Relaxed structures from a DFT study of CH3CH(CH3)C(CH3)CH3 adsorbed on Ru(10-11)

They can include metastable forms and reference structures, such as a clean host or a free molecule. Learned potentials proposed many of the starting structures, and made any amorphous part.

A slab (C6H13Ru56), relaxed in rev-vdW-DF2 with the first 28 atoms held:
75
Lattice="9.7555 0 0 -4.8777 9.4871 0 0 0 25" pbc="T T F"
Ru 3.493 0 6
Ru 8.371 1.355 6
Ru 3.493 2.711 6
Ru -1.385 4.066 6
Ru 3.493 5.421 6
Ru -1.385 6.777 6
Ru 3.493 8.132 6
Ru 0.866 0 6.343
Ru 5.743 1.355 6.343
Ru 0.866 2.711 6.343
Ru 5.744 4.066 6.343
Ru 0.866 5.421 6.343
Ru 5.744 6.777 6.343
Ru 0.866 8.132 6.343
Ru 7.241 0 8.058
Ru 2.363 1.355 8.058
Ru 7.241 2.711 8.058
Ru 2.363 4.066 8.058
Ru -2.515 5.421 8.058
Ru 2.363 6.777 8.058
Ru -2.515 8.132 8.058
Ru 4.614 0 8.401
Ru -0.264 1.355 8.401
Ru 4.614 2.711 8.401
Ru -0.264 4.066 8.401
Ru 4.614 5.421 8.401
Ru -0.264 6.777 8.401
Ru 4.614 8.132 8.401
Ru 1.216 0.009 10.148
Ru 6.109 1.36 10.149
Ru 1.231 2.717 10.158
Ru 6.103 4.075 10.153
Ru 1.222 5.429 10.153
Ru 6.107 6.787 10.158
Ru 1.228 8.146 10.151
Ru 8.369 0.007 10.485
Ru 3.47 1.351 10.488
Ru -1.396 2.724 10.484
Ru 3.475 4.072 10.486
Ru -1.406 5.433 10.495
Ru 3.482 6.778 10.482
Ru -1.411 8.151 10.497
Ru 0.138 1.364 12.144
Ru 5.019 2.71 12.13
Ru 5.005 5.414 12.145
Ru 0.153 6.788 12.134
Ru 4.998 8.135 12.141
Ru 5.023 0.009 12.151
Ru 0.13 4.08 12.15
Ru 7.234 1.365 12.427
Ru 2.36 2.731 12.441
Ru 7.225 4.059 12.43
Ru 2.348 5.43 12.426
Ru 2.353 8.142 12.426
Ru -2.512 6.767 12.455
Ru -2.501 9.473 12.531
H -2.894 6.975 14.395
H 2.223 2.373 14.469
H 4.227 0.599 14.686
H -1.147 7.504 14.719
C -2.604 9.159 14.691
H 5.038 8.63 14.807
C -2.205 7.71 14.936
H 0.452 0.885 14.983
C -4.018 9.378 15.226
C 3.315 0.642 15.319
C 2.842 2.095 15.366
H 3.683 2.798 15.441
H -2.401 7.386 15.98
H 2.157 2.277 16.21
H -4.048 9.259 16.329
C 3.754 0.233 16.741
H -0.595 8.758 16.749
H 4.44 0.992 17.147
H 2.892 0.163 17.423

A slab (C6H13Ru56), relaxed in rev-vdW-DF2 with the first 28 atoms held:
75
Lattice="9.7555 0 0 -4.8777 9.4871 0 0 0 25" pbc="T T F"
Ru 3.493 0 6
Ru 8.371 1.355 6
Ru 3.493 2.711 6
Ru -1.385 4.066 6
Ru 3.493 5.421 6
Ru -1.385 6.777 6
Ru 3.493 8.132 6
Ru 0.866 0 6.343
Ru 5.743 1.355 6.343
Ru 0.866 2.711 6.343
Ru 5.744 4.066 6.343
Ru 0.866 5.421 6.343
Ru 5.744 6.777 6.343
Ru 0.866 8.132 6.343
Ru 7.241 0 8.058
Ru 2.363 1.355 8.058
Ru 7.241 2.711 8.058
Ru 2.363 4.066 8.058
Ru -2.515 5.421 8.058
Ru 2.363 6.777 8.058
Ru -2.515 8.132 8.058
Ru 4.614 0 8.401
Ru -0.264 1.355 8.401
Ru 4.614 2.711 8.401
Ru -0.264 4.066 8.401
Ru 4.614 5.421 8.401
Ru -0.264 6.777 8.401
Ru 4.614 8.132 8.401
Ru 6.104 1.362 10.147
Ru 1.222 5.431 10.147
Ru 1.236 8.142 10.149
Ru 1.245 0.011 10.169
Ru 1.227 2.716 10.153
Ru 6.096 4.071 10.152
Ru 6.104 6.796 10.153
Ru 8.379 0.007 10.484
Ru 3.469 1.358 10.498
Ru -1.4 2.727 10.475
Ru 3.469 4.067 10.496
Ru -1.408 5.428 10.487
Ru 3.478 6.778 10.478
Ru -1.396 8.13 10.469
Ru 0.109 1.378 12.135
Ru 5.021 2.707 12.143
Ru 0.122 4.087 12.139
Ru 5.008 5.427 12.145
Ru 0.138 6.787 12.134
Ru 5.014 8.132 12.148
Ru 0.161 9.482 12.126
Ru 7.229 1.365 12.421
Ru 2.354 2.761 12.447
Ru 7.22 4.069 12.425
Ru 2.34 5.445 12.421
Ru -2.538 6.757 12.428
Ru 2.361 8.131 12.427
Ru 2.349 0.04 12.646
H -1.218 9.004 13.755
H 2.686 2.502 14.552
C 1.804 0.461 14.718
H -2.705 7.156 14.83
H 0.903 2.433 14.877
H 5.23 8.3 14.921
C -1.811 9.174 14.89
H 9.406 0.441 14.953
C 1.865 1.937 15.073
H 4.456 1.375 15.153
H -0.973 7.208 15.271
C -4.354 9.333 15.261
C -1.934 7.733 15.378
H 0.259 9.273 15.544
C 4.225 0.399 15.598
H 2.101 2.09 16.146
H -2.221 7.719 16.444
H -4.33 9.324 16.371
H 3.962 0.543 16.66

A slab (C6H13Ru56), relaxed in rev-vdW-DF2 with the first 28 atoms held:
75
Lattice="9.7555 0 0 -4.8777 9.4871 0 0 0 25" pbc="T T F"
Ru 3.493 0 6
Ru 8.371 1.355 6
Ru 3.493 2.711 6
Ru -1.385 4.066 6
Ru 3.493 5.421 6
Ru -1.385 6.777 6
Ru 3.493 8.132 6
Ru 0.866 0 6.343
Ru 5.743 1.355 6.343
Ru 0.866 2.711 6.343
Ru 5.744 4.066 6.343
Ru 0.866 5.421 6.343
Ru 5.744 6.777 6.343
Ru 0.866 8.132 6.343
Ru 7.241 0 8.058
Ru 2.363 1.355 8.058
Ru 7.241 2.711 8.058
Ru 2.363 4.066 8.058
Ru -2.515 5.421 8.058
Ru 2.363 6.777 8.058
Ru -2.515 8.132 8.058
Ru 4.614 0 8.401
Ru -0.264 1.355 8.401
Ru 4.614 2.711 8.401
Ru -0.264 4.066 8.401
Ru 4.614 5.421 8.401
Ru -0.264 6.777 8.401
Ru 4.614 8.132 8.401
Ru 1.237 0.004 10.147
Ru 1.222 2.716 10.149
Ru 6.106 6.785 10.148
Ru 6.105 1.35 10.152
Ru 6.096 4.076 10.152
Ru 1.226 5.432 10.153
Ru 1.246 8.137 10.17
Ru 8.36 0.013 10.467
Ru 3.477 1.367 10.477
Ru 8.346 2.714 10.488
Ru 3.468 4.075 10.495
Ru -1.398 5.418 10.478
Ru 3.471 6.782 10.497
Ru -1.377 8.136 10.485
Ru 5.013 0.013 12.148
Ru 0.141 1.356 12.134
Ru 5.01 2.716 12.147
Ru 0.121 4.059 12.138
Ru 5.017 5.433 12.142
Ru 0.114 6.773 12.136
Ru 5.039 8.144 12.126
Ru 2.36 0.014 12.425
Ru 7.215 1.385 12.429
Ru 2.342 2.701 12.423
Ru 7.218 4.076 12.423
Ru 2.355 5.383 12.447
Ru -2.525 6.777 12.423
Ru 2.356 8.111 12.65
H 3.659 8.654 13.758
H 2.759 5.642 14.522
C 1.829 7.661 14.72
H 7.011 0.971 14.854
H 0.973 5.667 14.865
C 3.073 8.462 14.894
H 0.341 9.271 14.948
H -0.325 7.628 14.952
C 1.926 6.181 15.055
H 4.501 6.803 15.142
H 8.744 0.956 15.29
C 0.536 8.238 15.271
C 7.796 0.409 15.395
H 5.147 8.405 15.539
C 4.25 7.771 15.594
H 2.177 6.019 16.124
H 0.559 8.227 16.381
H 7.514 0.406 16.462
H 3.995 7.616 16.656

A slab (C6H13Ru56), relaxed in rev-vdW-DF2 with the first 28 atoms held:
75
Lattice="9.7555 0 0 -4.8777 9.4871 0 0 0 25" pbc="T T F"
Ru 3.493 0 6
Ru 8.371 1.355 6
Ru 3.493 2.711 6
Ru -1.385 4.066 6
Ru 3.493 5.421 6
Ru -1.385 6.777 6
Ru 3.493 8.132 6
Ru 0.866 0 6.343
Ru 5.743 1.355 6.343
Ru 0.866 2.711 6.343
Ru 5.744 4.066 6.343
Ru 0.866 5.421 6.343
Ru 5.744 6.777 6.343
Ru 0.866 8.132 6.343
Ru 7.241 0 8.058
Ru 2.363 1.355 8.058
Ru 7.241 2.711 8.058
Ru 2.363 4.066 8.058
Ru -2.515 5.421 8.058
Ru 2.363 6.777 8.058
Ru -2.515 8.132 8.058
Ru 4.614 0 8.401
Ru -0.264 1.355 8.401
Ru 4.614 2.711 8.401
Ru -0.264 4.066 8.401
Ru 4.614 5.421 8.401
Ru -0.264 6.777 8.401
Ru 4.614 8.132 8.401
Ru 6.104 1.362 10.147
Ru 1.222 5.431 10.147
Ru 1.236 8.142 10.149
Ru 1.245 0.011 10.169
Ru 1.227 2.715 10.154
Ru 6.096 4.071 10.152
Ru 6.104 6.796 10.153
Ru 8.379 0.007 10.484
Ru 3.469 1.358 10.498
Ru -1.4 2.727 10.475
Ru 3.469 4.066 10.496
Ru -1.409 5.428 10.487
Ru 3.478 6.778 10.478
Ru -1.396 8.129 10.468
Ru 0.109 1.378 12.135
Ru 5.022 2.707 12.142
Ru 0.122 4.086 12.139
Ru 5.007 5.427 12.145
Ru 0.138 6.787 12.134
Ru 5.014 8.132 12.148
Ru 0.161 9.481 12.126
Ru 7.229 1.365 12.421
Ru 2.354 2.761 12.447
Ru 7.22 4.068 12.425
Ru 2.34 5.444 12.421
Ru -2.538 6.756 12.428
Ru 2.36 8.131 12.427
Ru 2.35 0.04 12.645
H -1.223 8.988 13.75
H 2.723 2.493 14.55
C 1.81 0.466 14.718
H -2.742 7.154 14.815
H 0.941 2.452 14.882
H 5.21 8.328 14.917
C -1.818 9.159 14.886
H 9.412 0.48 14.95
C 1.895 1.941 15.074
H 4.476 1.337 15.16
H -1.009 7.179 15.258
C -4.357 9.357 15.258
C -1.962 7.716 15.367
H 0.254 9.221 15.539
C 4.23 0.361 15.599
H 2.137 2.088 16.147
H -2.252 7.701 16.432
H -4.335 9.347 16.368
H 3.97 0.501 16.662

A slab (C6H13Ru56), relaxed in rev-vdW-DF2 with the first 28 atoms held:
75
Lattice="9.7555 0 0 -4.8777 9.4871 0 0 0 25" pbc="T T F"
Ru 3.493 0 6
Ru 8.371 1.355 6
Ru 3.493 2.711 6
Ru -1.385 4.066 6
Ru 3.493 5.421 6
Ru -1.385 6.777 6
Ru 3.493 8.132 6
Ru 0.866 0 6.343
Ru 5.743 1.355 6.343
Ru 0.866 2.711 6.343
Ru 5.744 4.066 6.343
Ru 0.866 5.421 6.343
Ru 5.744 6.777 6.343
Ru 0.866 8.132 6.343
Ru 7.241 0 8.058
Ru 2.363 1.355 8.058
Ru 7.241 2.711 8.058
Ru 2.363 4.066 8.058
Ru -2.515 5.421 8.058
Ru 2.363 6.777 8.058
Ru -2.515 8.132 8.058
Ru 4.614 0 8.401
Ru -0.264 1.355 8.401
Ru 4.614 2.711 8.401
Ru -0.264 4.066 8.401
Ru 4.614 5.421 8.401
Ru -0.264 6.777 8.401
Ru 4.614 8.132 8.401
Ru 6.1 1.36 10.141
Ru 1.229 8.145 10.144
Ru 1.225 0.007 10.175
Ru 1.226 2.718 10.166
Ru 6.098 4.074 10.152
Ru 1.22 5.43 10.151
Ru 6.103 6.788 10.16
Ru 8.369 0.009 10.491
Ru 3.46 1.352 10.489
Ru -1.389 2.711 10.491
Ru 3.465 4.07 10.49
Ru -1.404 5.424 10.485
Ru 3.475 6.783 10.483
Ru -1.402 8.134 10.475
Ru 5.002 0.005 12.141
Ru 5.027 2.71 12.128
Ru 0.119 4.095 12.149
Ru 5.004 5.415 12.141
Ru 0.122 6.795 12.14
Ru 0.116 1.372 12.174
Ru 5.029 8.12 12.156
Ru 7.202 1.359 12.414
Ru 2.378 2.758 12.446
Ru 7.219 4.077 12.429
Ru 2.336 5.45 12.422
Ru -2.516 6.755 12.428
Ru 2.332 8.141 12.413
Ru 2.384 0.028 12.542
H -0.035 1.151 14.132
H 4.998 7.984 14.313
H 2.224 2.706 14.45
C 2.007 0.484 14.648
H 3.785 1.76 14.694
C 2.716 1.802 14.94
C 0.5 0.576 14.977
C 4.683 8.715 15.102
H 3.588 8.822 15.05
H -2.551 7.851 15.19
H -1.086 8.852 15.22
C -2.166 8.855 15.428
H 2.639 2.097 16.006
H 0.412 2.491 16.069
H 4.938 8.223 16.056
C 0.146 1.434 16.205
H 8.818 1.386 16.39
H -2.293 9.01 16.521
H 0.661 1.055 17.103
